Relaxed point defects in ZrSi (Cmcm)

Each is one defect in a periodic cell, named by the atoms that it adds and removes. Nearby atoms may have rearranged, and its site needn't be the most stable one. Unless it was free, the lattice is the bulk crystal's, which may come from another functional.

One interstitial C atom (CSi32Zr32), relaxed in PBEsol with the lattice free:
65
Lattice="7.5403 0 7.4403 0 9.8944 -7.4403 -15.0806 19.7888 -14.8806" pbc="T T T"
Si -11.322 23.95 -17.687
Zr -13.198 23.302 -15.82
Zr -9.424 23.323 -15.82
Si -11.397 25.458 -15.82
C -9.424 27.769 -15.82
Si -7.525 23.95 -13.952
Si -13.114 19.023 -13.923
Si -9.424 19.024 -13.93
Zr -11.289 21.236 -13.944
Zr -7.558 21.236 -13.944
Si -9.424 20.574 -12.075
Si -5.654 20.589 -12.1
Zr -9.424 23.314 -12.107
Zr -5.654 23.315 -12.1
Si -7.554 25.535 -12.12
Zr -11.284 18.377 -12.039
Zr -7.563 18.377 -12.039
Zr -5.63 16.286 -10.252
Si -5.574 19.023 -10.276
Zr -3.749 21.236 -10.255
Si -7.525 14.056 -10.247
Si -3.768 14.067 -10.244
Zr -7.53 21.204 -10.217
Zr -9.424 16.29 -10.148
Si -9.424 19.012 -10.094
Zr -5.65 13.408 -8.38
Zr -1.883 13.47 -8.38
Si -7.45 15.563 -8.38
Si -3.759 15.637 -8.38
Zr -7.336 18.342 -8.38
Zr -3.731 18.367 -8.38
Si -5.597 20.575 -8.38
Si -1.883 20.574 -8.38
Si -1.883 9.118 -6.665
Si -5.733 9.128 -6.483
Zr -3.777 11.31 -6.542
Zr 0.01 11.31 -6.542
Si -3.768 14.067 -6.515
Si 0.001 14.067 -6.515
Zr -5.63 16.286 -6.507
Zr -1.883 16.288 -6.505
Zr -3.744 8.483 -4.72
Zr -0.023 8.483 -4.72
Si -1.883 10.679 -4.684
Si 1.887 10.695 -4.659
Zr -1.883 13.42 -4.652
Zr 1.887 13.421 -4.659
Si -3.753 15.641 -4.639
Si -0.014 15.641 -4.639
Si 0.001 4.173 -2.804
Zr -1.883 6.393 -2.814
Zr 1.864 6.392 -2.812
Si -1.883 9.129 -2.829
Si 1.807 9.128 -2.836
Zr -0.018 11.342 -2.815
Zr 3.763 11.31 -2.777
Si -0.008 5.743 -0.939
Zr 3.569 8.448 -0.939
Zr -0.036 8.473 -0.939
Si 1.83 10.68 -0.939
Si 5.657 10.843 -0.939
Zr 5.657 6.396 0.83
Si 3.758 4.162 0.928
Zr 1.864 6.392 0.933
Si 3.787 5.746 2.76
